Relaxed structures from a DFT study of these cases:
- bis(ethylcyclopentadienyl)ruthenium adsorbed on a full inhibitor layer of 1,3-dimethylimidazol-2-ylidene (bound by IMe → C5H7N2* + ½ H2; 3.4 per nm²) on bare TiN(100)
- the reaction Ru(EtCp)2 → C14H17Ru* + H* (by C-H scission, on the surface's metal atoms; Ru(EtCp)2 = bis(ethylcyclopentadienyl)ruthenium) at a full inhibitor layer of 1,3-dimethylimidazol-2-ylidene (bound by IMe → C5H7N2* + ½ H2; 3.4 per nm²) on bare TiN(100)
- bis(ethylcyclopentadienyl)ruthenium adsorbed on a full inhibitor layer of 1,3-dimethylimidazol-2-ylidene (bound by IMe → C5H7N2* + ½ H2; 3.4 per nm²), less one molecule per cell, on bare TiN(100)
- the reaction Ru(EtCp)2 → C14H17Ru* + H* (by C-H scission, on the surface's metal atoms; Ru(EtCp)2 = bis(ethylcyclopentadienyl)ruthenium) at a full inhibitor layer of 1,3-dimethylimidazol-2-ylidene (bound by IMe → C5H7N2* + ½ H2; 3.4 per nm²), less one molecule per cell, on bare TiN(100)

They can include metastable forms and reference structures, such as a clean host or a free molecule. Learned potentials proposed many of the starting structures, and made any amorphous part.

A slab (C39H53N90RuTi80), relaxed in r2SCAN+rVV10 with the first 80 atoms held:
263
Lattice="13.3585 0 0 0 13.3585 0 0 0 30" pbc="T T F"
N 0 0 6
N 6.679 0 6
Ti 4.676 0.668 6
Ti 11.355 0.668 6
N 2.672 1.336 6
N 9.351 1.336 6
Ti 0.668 2.004 6
Ti 7.347 2.004 6
N 5.343 2.672 6
N 12.023 2.672 6
Ti 3.34 3.34 6
Ti 10.019 3.34 6
N 1.336 4.008 6
N 8.015 4.008 6
Ti 6.011 4.676 6
Ti 12.691 4.676 6
N 4.008 5.343 6
N 10.687 5.343 6
Ti 2.004 6.011 6
Ti 8.683 6.011 6
N 0 6.679 6
N 6.679 6.679 6
Ti 4.676 7.347 6
Ti 11.355 7.347 6
N 2.672 8.015 6
N 9.351 8.015 6
Ti 0.668 8.683 6
Ti 7.347 8.683 6
N 5.343 9.351 6
N 12.023 9.351 6
Ti 3.34 10.019 6
Ti 10.019 10.019 6
N 1.336 10.687 6
N 8.015 10.687 6
Ti 6.011 11.355 6
Ti 12.691 11.355 6
N 4.008 12.023 6
N 10.687 12.023 6
Ti 2.004 12.691 6
Ti 8.683 12.691 6
Ti 0 0 8.112
Ti 6.679 0 8.112
N 4.676 0.668 8.112
N 11.355 0.668 8.112
Ti 2.672 1.336 8.112
Ti 9.351 1.336 8.112
N 0.668 2.004 8.112
N 7.347 2.004 8.112
Ti 5.343 2.672 8.112
Ti 12.023 2.672 8.112
N 3.34 3.34 8.112
N 10.019 3.34 8.112
Ti 1.336 4.008 8.112
Ti 8.015 4.008 8.112
N 6.011 4.676 8.112
N 12.691 4.676 8.112
Ti 4.008 5.343 8.112
Ti 10.687 5.343 8.112
N 2.004 6.011 8.112
N 8.683 6.011 8.112
Ti 0 6.679 8.112
Ti 6.679 6.679 8.112
N 4.676 7.347 8.112
N 11.355 7.347 8.112
Ti 2.672 8.015 8.112
Ti 9.351 8.015 8.112
N 0.668 8.683 8.112
N 7.347 8.683 8.112
Ti 5.343 9.351 8.112
Ti 12.023 9.351 8.112
N 3.34 10.019 8.112
N 10.019 10.019 8.112
Ti 1.336 10.687 8.112
Ti 8.015 10.687 8.112
N 6.011 11.355 8.112
N 12.691 11.355 8.112
Ti 4.008 12.023 8.112
Ti 10.687 12.023 8.112
N 2.004 12.691 8.112
N 8.683 12.691 8.112
N 0.007 0.003 10.246
Ti 4.691 0.659 10.246
Ti 11.377 0.653 10.245
N 9.347 1.332 10.237
Ti 7.306 1.987 10.233
N 12.022 2.662 10.236
Ti 10.048 3.331 10.225
N 1.338 3.998 10.245
N 8.011 4 10.24
Ti 12.703 4.645 10.217
Ti 5.975 4.654 10.229
N 4.005 5.34 10.235
N 10.687 5.342 10.237
Ti 2.018 5.973 10.229
Ti 8.672 6.014 10.217
N 0.005 6.68 10.231
N 6.676 6.681 10.24
Ti 4.667 7.319 10.232
Ti 11.346 7.346 10.217
N 2.676 8.014 10.235
N 9.352 8.024 10.233
Ti 0.687 8.713 10.228
Ti 7.365 8.716 10.228
N 5.345 9.354 10.24
N 12.024 9.356 10.231
Ti 3.337 10.055 10.224
Ti 10.012 10.051 10.235
N 1.336 10.689 10.242
N 8.013 10.695 10.236
Ti 6.02 11.391 10.241
Ti 12.702 11.374 10.245
N 4.008 12.03 10.247
N 10.69 12.028 10.242
Ti 8.674 12.671 10.245
N 6.684 0.003 10.253
N 2.669 1.333 10.254
Ti 0.644 2.011 10.254
N 5.331 2.664 10.253
Ti 3.35 3.359 10.25
Ti 1.992 12.664 10.255
Ti 2.668 1.331 12.238
Ti 9.348 1.346 12.216
Ti 8.016 4.015 12.217
Ti 10.677 5.353 12.221
Ti 6.687 6.685 12.223
Ti 13.353 6.682 12.204
Ti 2.674 8.006 12.217
Ti 9.35 8.013 12.225
Ti 5.351 9.343 12.217
Ti 12.029 9.34 12.212
N 11.337 0.677 12.345
N 3.318 3.327 12.346
N 6.034 4.683 12.343
N 12.674 4.704 12.305
N 3.361 9.989 12.318
N 6.007 11.348 12.328
N 12.693 11.328 12.342
N 8.7 12.709 12.324
N 4.666 0.665 12.383
N 0.676 2.001 12.362
N 7.355 2.02 12.373
Ti 5.338 2.686 12.437
Ti 12.018 2.685 12.371
N 10.002 3.352 12.371
Ti 1.313 4.008 12.414
Ti 4.02 5.354 12.371
N 1.994 6.026 12.351
N 8.68 6.014 12.392
N 11.357 7.347 12.397
N 4.685 7.36 12.381
N 0.668 8.662 12.373
N 7.347 8.674 12.382
N 10.031 10.005 12.36
Ti 1.358 10.669 12.385
Ti 8.015 10.687 12.373
Ti 4.002 12.007 12.424
Ti 10.7 12.023 12.413
N 2.011 12.697 12.368
Ti 13.346 13.35 12.388
Ti 6.678 13.356 12.434
H 10.23 1.214 14.488
C 12.165 2.932 14.589
C 0.985 4.194 14.617
C 4.061 5.131 14.596
H 12.49 10.005 14.629
C 1.7 10.603 14.622
C 7.948 10.941 14.594
C 3.997 11.657 14.634
C 10.851 12.048 14.629
C 13.09 13.208 14.609
C 6.934 13.253 14.649
C 5.193 2.875 14.664
H 9.961 8.979 14.704
H 1.664 1.83 14.794
H 0.905 5.273 14.804
H 1.92 7.073 14.785
H 3.541 7.824 14.768
H 4.857 11.003 14.836
H 2.511 0.259 14.891
H 7.598 0.723 14.931
H 8.372 8.172 14.862
H 10.788 11.022 15.001
H 9.976 12.553 15.044
H 4.738 1.963 15.071
H 6.216 2.919 15.067
H 5.981 0.084 15.152
N 13.156 3.593 15.233
H 1.842 3.852 15.203
N 4.453 4.005 15.249
H 13.084 8.411 15.18
H 4.192 12.575 15.202
H 9.205 2.471 15.277
C 2.858 7.187 15.335
C 9.079 8.854 15.34
N 2.826 11.022 15.258
N 7.504 12.04 15.257
N 12.033 12.651 15.253
C 1.821 0.934 15.396
C 10.082 1.828 15.377
H 9.53 4.611 15.402
C 12.996 9.471 15.433
H 6.92 5.316 15.472
N 0.551 0.269 15.613
N 11.293 2.59 15.582
N 3.474 5.895 15.564
H 5.709 7.773 15.648
N 0.934 10.08 15.625
N 8.456 10.141 15.573
H 9.935 1.147 16.214
C 9.057 5.229 16.152
C 7.682 5.617 16.181
H 2.659 7.668 16.291
H 9.378 8.422 16.292
H 12.405 9.585 16.343
H 2.24 1.226 16.359
C 12.902 3.667 16.589
C 4.076 4.053 16.575
C 5.775 8.215 16.647
H 6.48 9.044 16.601
C 2.754 10.77 16.613
C 7.738 11.924 16.612
C 12.199 12.722 16.624
C 11.724 3.035 16.811
C 3.45 5.241 16.775
C 1.56 10.174 16.849
C 8.346 10.727 16.814
H 4.796 8.629 16.894
C 0.026 13.339 16.852
H 4.287 3.243 17.25
H 6.507 2.21 17.338
H 0.228 4.153 17.263
C 9.714 5.841 17.263
C 7.478 6.479 17.309
H 3.554 11.047 17.278
H 11.455 12.334 17.3
H 7.451 12.698 17.303
H 10.763 5.744 17.499
H 11.151 2.881 17.708
H 2.997 5.669 17.653
C 6.199 7.163 17.674
H 8.686 10.24 17.713
H 0.533 0.239 17.765
H 5.41 6.412 17.758
H 1.095 9.841 17.762
H 9.06 1.718 18.037
Ru 8.135 4.528 18.022
C 8.741 6.611 17.973
C 7.031 2.652 18.174
C 8.392 2.407 18.531
H 6.308 7.621 18.662
H 8.917 7.198 18.864
C 6.507 3.597 19.11
H 5.508 4.008 19.113
C 8.724 3.198 19.677
H 10.77 2.657 19.831
C 7.547 3.935 20.029
H 10.703 5.158 19.993
C 10.012 3.162 20.437
C 10.525 4.531 20.868
H 7.456 4.627 20.853
H 9.875 2.531 21.325
H 11.454 4.442 21.433
H 9.798 5.045 21.499

A slab (C39H53N90RuTi80), relaxed in r2SCAN+rVV10 with the first 80 atoms held:
263
Lattice="13.3585 0 0 0 13.3585 0 0 0 30" pbc="T T F"
N 0 0 6
N 6.679 0 6
Ti 4.676 0.668 6
Ti 11.355 0.668 6
N 2.672 1.336 6
N 9.351 1.336 6
Ti 0.668 2.004 6
Ti 7.347 2.004 6
N 5.343 2.672 6
N 12.023 2.672 6
Ti 3.34 3.34 6
Ti 10.019 3.34 6
N 1.336 4.008 6
N 8.015 4.008 6
Ti 6.011 4.676 6
Ti 12.691 4.676 6
N 4.008 5.343 6
N 10.687 5.343 6
Ti 2.004 6.011 6
Ti 8.683 6.011 6
N 0 6.679 6
N 6.679 6.679 6
Ti 4.676 7.347 6
Ti 11.355 7.347 6
N 2.672 8.015 6
N 9.351 8.015 6
Ti 0.668 8.683 6
Ti 7.347 8.683 6
N 5.343 9.351 6
N 12.023 9.351 6
Ti 3.34 10.019 6
Ti 10.019 10.019 6
N 1.336 10.687 6
N 8.015 10.687 6
Ti 6.011 11.355 6
Ti 12.691 11.355 6
N 4.008 12.023 6
N 10.687 12.023 6
Ti 2.004 12.691 6
Ti 8.683 12.691 6
Ti 0 0 8.112
Ti 6.679 0 8.112
N 4.676 0.668 8.112
N 11.355 0.668 8.112
Ti 2.672 1.336 8.112
Ti 9.351 1.336 8.112
N 0.668 2.004 8.112
N 7.347 2.004 8.112
Ti 5.343 2.672 8.112
Ti 12.023 2.672 8.112
N 3.34 3.34 8.112
N 10.019 3.34 8.112
Ti 1.336 4.008 8.112
Ti 8.015 4.008 8.112
N 6.011 4.676 8.112
N 12.691 4.676 8.112
Ti 4.008 5.343 8.112
Ti 10.687 5.343 8.112
N 2.004 6.011 8.112
N 8.683 6.011 8.112
Ti 0 6.679 8.112
Ti 6.679 6.679 8.112
N 4.676 7.347 8.112
N 11.355 7.347 8.112
Ti 2.672 8.015 8.112
Ti 9.351 8.015 8.112
N 0.668 8.683 8.112
N 7.347 8.683 8.112
Ti 5.343 9.351 8.112
Ti 12.023 9.351 8.112
N 3.34 10.019 8.112
N 10.019 10.019 8.112
Ti 1.336 10.687 8.112
Ti 8.015 10.687 8.112
N 6.011 11.355 8.112
N 12.691 11.355 8.112
Ti 4.008 12.023 8.112
Ti 10.687 12.023 8.112
N 2.004 12.691 8.112
N 8.683 12.691 8.112
N 0.007 0.003 10.248
Ti 4.691 0.659 10.246
Ti 11.377 0.653 10.247
N 9.347 1.332 10.238
Ti 7.307 1.987 10.232
N 12.022 2.662 10.238
Ti 10.048 3.331 10.226
Ti 3.35 3.359 10.25
N 1.338 3.998 10.246
N 8.011 3.999 10.239
Ti 12.703 4.645 10.218
Ti 5.975 4.653 10.229
N 4.005 5.339 10.235
N 10.688 5.342 10.238
Ti 2.018 5.973 10.23
Ti 8.673 6.014 10.217
N 0.006 6.68 10.233
N 6.677 6.681 10.239
Ti 4.667 7.318 10.23
Ti 11.346 7.346 10.217
N 2.676 8.014 10.236
N 9.352 8.023 10.231
Ti 0.687 8.713 10.228
Ti 7.366 8.714 10.226
N 5.345 9.354 10.238
N 12.024 9.356 10.23
Ti 3.336 10.056 10.223
Ti 10.013 10.051 10.233
N 1.336 10.689 10.242
N 8.013 10.694 10.232
Ti 6.019 11.391 10.239
Ti 12.702 11.374 10.246
N 4.007 12.03 10.246
N 10.69 12.028 10.242
Ti 8.674 12.672 10.242
N 6.684 0.003 10.253
N 2.668 1.333 10.254
Ti 0.643 2.012 10.256
N 5.331 2.664 10.252
Ti 1.991 12.664 10.255
Ti 2.667 1.331 12.239
Ti 9.348 1.345 12.217
Ti 8.016 4.013 12.217
Ti 10.676 5.354 12.223
Ti 6.687 6.685 12.221
Ti 13.355 6.682 12.206
Ti 2.674 8.006 12.217
Ti 9.349 8.012 12.224
Ti 5.351 9.344 12.213
Ti 12.03 9.34 12.212
N 11.335 0.677 12.348
N 3.319 3.327 12.346
N 6.035 4.682 12.343
N 12.675 4.705 12.307
N 3.361 9.989 12.317
N 6.006 11.348 12.325
N 12.691 11.328 12.343
N 8.699 12.708 12.323
N 4.665 0.663 12.381
N 0.676 2.001 12.365
N 7.355 2.018 12.375
Ti 5.338 2.684 12.434
Ti 12.019 2.688 12.375
N 10.002 3.352 12.373
Ti 1.317 4.011 12.417
Ti 4.023 5.353 12.373
N 1.995 6.027 12.356
N 8.68 6.014 12.391
N 11.357 7.347 12.396
N 4.686 7.359 12.378
N 0.668 8.663 12.373
N 7.347 8.675 12.377
N 10.031 10.006 12.355
Ti 1.358 10.67 12.385
Ti 8.018 10.689 12.364
Ti 4.002 12.007 12.424
Ti 10.697 12.021 12.414
N 2.01 12.697 12.37
Ti 13.341 13.349 12.392
Ti 6.676 13.355 12.434
H 10.238 1.205 14.508
C 12.182 2.932 14.598
C 1.001 4.201 14.62
C 4.089 5.128 14.6
H 9.89 9.02 14.628
H 12.486 10.008 14.634
C 1.699 10.602 14.622
C 7.912 10.918 14.576
C 3.997 11.652 14.633
C 10.831 12.036 14.635
C 13.072 13.196 14.616
C 5.184 2.853 14.659
C 6.925 13.235 14.651
H 1.643 1.807 14.791
H 0.922 5.281 14.811
H 3.731 7.819 14.776
H 8.376 8.093 14.844
H 4.856 10.997 14.83
H 2.502 0.245 14.915
H 7.639 0.665 14.928
H 2.053 7.211 14.861
H 10.758 11.01 15.008
H 9.956 12.548 15.046
H 4.705 1.946 15.051
H 6.203 2.872 15.07
H 5.989 0.121 15.161
N 13.178 3.59 15.24
H 1.863 3.858 15.2
N 4.464 3.993 15.248
H 13.082 8.409 15.169
H 4.195 12.567 15.204
H 9.239 2.48 15.3
H 7.199 5.328 15.307
C 9.046 8.828 15.296
N 2.828 11.015 15.256
N 7.425 11.989 15.252
N 12.018 12.63 15.26
C 1.802 0.921 15.406
C 10.106 1.82 15.398
C 3.02 7.243 15.373
C 12.995 9.467 15.431
H 9.793 4.581 15.509
N 0.536 0.248 15.621
N 11.329 2.564 15.598
N 3.538 5.905 15.577
N 0.935 10.073 15.623
N 8.348 10.072 15.551
C 7.898 5.637 16.074
H 9.95 1.144 16.238
C 9.261 5.232 16.187
H 9.415 8.422 16.234
H 2.897 7.734 16.337
H 12.408 9.574 16.344
H 2.21 1.229 16.369
C 12.946 3.633 16.602
C 4.112 4.052 16.58
C 2.761 10.751 16.61
C 7.554 11.808 16.614
C 12.191 12.686 16.63
H 6.426 8.256 16.727
C 11.777 2.986 16.829
C 3.523 5.255 16.792
H 5.538 6.748 16.787
C 1.565 10.158 16.846
C 8.139 10.598 16.807
C 0.017 13.303 16.859
C 7.602 6.547 17.139
H 6.504 2.301 17.321
H 4.312 3.236 17.251
H 0.281 4.108 17.274
C 9.818 5.877 17.332
C 6.327 7.313 17.283
H 3.565 11.018 17.274
H 11.451 12.291 17.306
H 7.221 12.553 17.316
H 11.224 2.801 17.733
H 3.116 5.705 17.683
H 10.838 5.776 17.672
H 8.415 10.071 17.705
H 0.527 0.195 17.773
H 1.104 9.816 17.757
C 8.796 6.685 17.921
Ru 8.161 4.613 17.994
H 9.027 1.79 18.099
C 7.013 2.761 18.157
C 8.359 2.503 18.557
C 5.926 7.616 18.72
H 8.908 7.304 18.799
H 4.987 8.172 18.75
H 5.482 4.151 19.024
C 6.477 3.735 19.054
H 6.68 8.22 19.23
H 5.803 6.691 19.287
C 8.67 3.317 19.693
H 10.734 2.861 19.862
C 7.494 4.077 19.995
H 10.515 5.347 20.196
C 9.94 3.285 20.483
H 7.391 4.789 20.8
C 10.377 4.643 21.018
H 9.813 2.589 21.322
H 11.313 4.562 21.572
H 9.629 5.064 21.693

A slab (C39H53N90RuTi80), relaxed in r2SCAN+rVV10 with the first 80 atoms held:
263
Lattice="13.3585 0 0 0 13.3585 0 0 0 30" pbc="T T F"
N 0 0 6
N 6.679 0 6
Ti 4.676 0.668 6
Ti 11.355 0.668 6
N 2.672 1.336 6
N 9.351 1.336 6
Ti 0.668 2.004 6
Ti 7.347 2.004 6
N 5.343 2.672 6
N 12.023 2.672 6
Ti 3.34 3.34 6
Ti 10.019 3.34 6
N 1.336 4.008 6
N 8.015 4.008 6
Ti 6.011 4.676 6
Ti 12.691 4.676 6
N 4.008 5.343 6
N 10.687 5.343 6
Ti 2.004 6.011 6
Ti 8.683 6.011 6
N 0 6.679 6
N 6.679 6.679 6
Ti 4.676 7.347 6
Ti 11.355 7.347 6
N 2.672 8.015 6
N 9.351 8.015 6
Ti 0.668 8.683 6
Ti 7.347 8.683 6
N 5.343 9.351 6
N 12.023 9.351 6
Ti 3.34 10.019 6
Ti 10.019 10.019 6
N 1.336 10.687 6
N 8.015 10.687 6
Ti 6.011 11.355 6
Ti 12.691 11.355 6
N 4.008 12.023 6
N 10.687 12.023 6
Ti 2.004 12.691 6
Ti 8.683 12.691 6
Ti 0 0 8.112
Ti 6.679 0 8.112
N 4.676 0.668 8.112
N 11.355 0.668 8.112
Ti 2.672 1.336 8.112
Ti 9.351 1.336 8.112
N 0.668 2.004 8.112
N 7.347 2.004 8.112
Ti 5.343 2.672 8.112
Ti 12.023 2.672 8.112
N 3.34 3.34 8.112
N 10.019 3.34 8.112
Ti 1.336 4.008 8.112
Ti 8.015 4.008 8.112
N 6.011 4.676 8.112
N 12.691 4.676 8.112
Ti 4.008 5.343 8.112
Ti 10.687 5.343 8.112
N 2.004 6.011 8.112
N 8.683 6.011 8.112
Ti 0 6.679 8.112
Ti 6.679 6.679 8.112
N 4.676 7.347 8.112
N 11.355 7.347 8.112
Ti 2.672 8.015 8.112
Ti 9.351 8.015 8.112
N 0.668 8.683 8.112
N 7.347 8.683 8.112
Ti 5.343 9.351 8.112
Ti 12.023 9.351 8.112
N 3.34 10.019 8.112
N 10.019 10.019 8.112
Ti 1.336 10.687 8.112
Ti 8.015 10.687 8.112
N 6.011 11.355 8.112
N 12.691 11.355 8.112
Ti 4.008 12.023 8.112
Ti 10.687 12.023 8.112
N 2.004 12.691 8.112
N 8.683 12.691 8.112
Ti 4.692 0.659 10.243
N 9.349 1.333 10.241
Ti 7.311 1.991 10.235
N 12.021 2.663 10.245
Ti 10.047 3.333 10.233
Ti 3.348 3.359 10.244
N 1.337 3.998 10.244
N 8.012 3.999 10.235
Ti 12.703 4.644 10.221
Ti 5.978 4.651 10.23
N 4.005 5.339 10.234
N 10.689 5.342 10.24
Ti 2.017 5.974 10.23
Ti 8.672 6.009 10.218
N 0.005 6.68 10.234
N 6.676 6.68 10.236
Ti 4.666 7.318 10.227
Ti 11.347 7.346 10.219
N 2.676 8.014 10.236
N 9.353 8.022 10.231
Ti 0.687 8.713 10.229
Ti 7.366 8.714 10.225
N 5.345 9.354 10.236
N 12.025 9.356 10.232
Ti 3.336 10.056 10.222
Ti 10.014 10.052 10.233
N 1.336 10.689 10.242
N 8.013 10.694 10.231
Ti 6.02 11.391 10.236
Ti 12.701 11.375 10.248
N 4.007 12.03 10.244
N 10.69 12.029 10.243
Ti 8.675 12.673 10.242
N 0.006 0.003 10.251
N 6.685 0.004 10.252
Ti 11.378 0.655 10.252
N 2.668 1.333 10.252
Ti 0.641 2.012 10.259
N 5.331 2.663 10.251
Ti 1.989 12.665 10.256
Ti 2.664 1.331 12.234
Ti 9.351 1.345 12.22
Ti 8.011 4.017 12.225
Ti 10.678 5.354 12.225
Ti -0.001 6.683 12.209
Ti 6.682 6.684 12.215
Ti 2.677 8.005 12.217
Ti 9.35 8.015 12.221
Ti 5.351 9.346 12.209
Ti 12.029 9.341 12.214
N 3.316 3.328 12.332
N 6.03 4.679 12.338
N 12.679 4.706 12.315
N 3.364 9.989 12.315
N 6.007 11.348 12.321
N 12.691 11.327 12.344
N 8.699 12.708 12.322
N 4.665 0.663 12.375
N 11.335 0.679 12.358
N 0.678 2 12.372
N 7.353 2.017 12.376
Ti 5.34 2.683 12.429
Ti 12.023 2.697 12.394
N 10.004 3.353 12.379
Ti 1.323 4.008 12.415
Ti 4.013 5.348 12.374
N 1.995 6.028 12.357
N 8.679 6.018 12.388
N 11.357 7.348 12.401
N 4.684 7.356 12.372
N 0.669 8.664 12.373
N 7.346 8.674 12.375
N 10.03 10.003 12.359
Ti 1.363 10.67 12.384
Ti 8.019 10.687 12.362
Ti 4.007 12.011 12.419
Ti 10.692 12.019 12.414
N 2.011 12.697 12.368
Ti 13.336 13.348 12.398
Ti 6.678 13.356 12.431
H 10.295 1.15 14.605
C 5.045 2.789 14.64
C 12.233 2.937 14.633
H 8.397 4.119 14.581
C 1.067 4.19 14.628
C 4.155 5.151 14.597
H 12.49 10.055 14.631
C 1.717 10.621 14.617
C 7.882 10.901 14.574
C 4.013 11.669 14.626
C 10.809 12.019 14.637
C 6.934 13.231 14.646
C 13.059 13.163 14.627
H 9.836 8.961 14.714
H 2.44 0.206 14.799
H 0.961 5.272 14.799
H 2.348 7.293 14.825
H 4.001 7.97 14.816
H 8.283 8.081 14.767
H 4.865 11.004 14.825
H 7.691 0.627 14.907
H 1.661 1.805 14.946
H 4.291 2.025 14.876
H 10.724 10.99 15.001
H 7.039 5.159 15.068
H 13.119 8.458 15.137
H 9.936 12.534 15.051
H 6.018 0.166 15.166
H 5.954 2.487 15.17
H 1.953 3.883 15.194
N 7.38 11.966 15.247
H 4.221 12.587 15.187
H 9.351 2.487 15.323
N 13.273 3.544 15.268
N 4.588 4.044 15.256
C 8.935 8.775 15.307
N 2.838 11.052 15.253
N 12.001 12.598 15.266
C 1.81 0.838 15.426
C 7.849 4.528 15.439
C 3.292 7.357 15.378
C 13.009 9.508 15.419
C 10.185 1.803 15.471
N 0.533 0.185 15.636
N 3.829 6.027 15.591
N 8.248 10.026 15.552
N 0.938 10.13 15.624
N 11.429 2.517 15.652
H 9.259 6.12 15.759
H 7.4 3.693 15.977
H 9.995 1.178 16.343
C 8.819 5.296 16.327
H 3.098 7.828 16.341
H 9.214 8.332 16.262
H 12.424 9.584 16.336
H 2.299 0.985 16.389
H 11.601 7.213 16.542
C 13.12 3.483 16.638
C 4.526 4.231 16.622
H 9.651 4.646 16.617
C 2.748 10.841 16.615
C 7.423 11.749 16.609
C 12.181 12.628 16.637
C 4.05 5.483 16.838
H 0.585 6.384 16.751
C 7.972 10.524 16.81
C 11.953 2.839 16.884
H 7.15 7.71 16.934
C 1.547 10.26 16.853
C 0.017 13.224 16.87
H 4.839 3.467 17.312
H 0.501 3.894 17.303
H 3.541 11.133 17.282
H 11.441 12.227 17.31
H 7.058 12.482 17.307
H 11.64 5.67 17.364
C 11.919 6.722 17.468
C 8.152 5.803 17.564
C 0.079 6.814 17.619
H 3.873 6.031 17.747
C 7.368 6.994 17.711
H 0.407 7.849 17.726
H 8.17 9.956 17.706
H 0.538 0.087 17.786
H 11.474 2.554 17.805
H 1.062 9.974 17.771
H 10.515 9.321 17.869
H 0.411 6.27 18.507
C 11.19 7.323 18.626
C 10.563 8.61 18.682
C 8.113 5.123 18.824
H 8.603 4.185 19.039
C 6.874 7.055 19.048
Ru 9.074 7.052 19.09
H 6.247 7.832 19.456
C 7.335 5.895 19.739
C 11.051 6.736 19.926
C 10.034 8.807 19.995
H 11.424 5.765 20.215
H 9.516 9.686 20.346
H 7.128 5.643 20.767
C 10.341 7.647 20.767
H 10.087 7.487 21.803
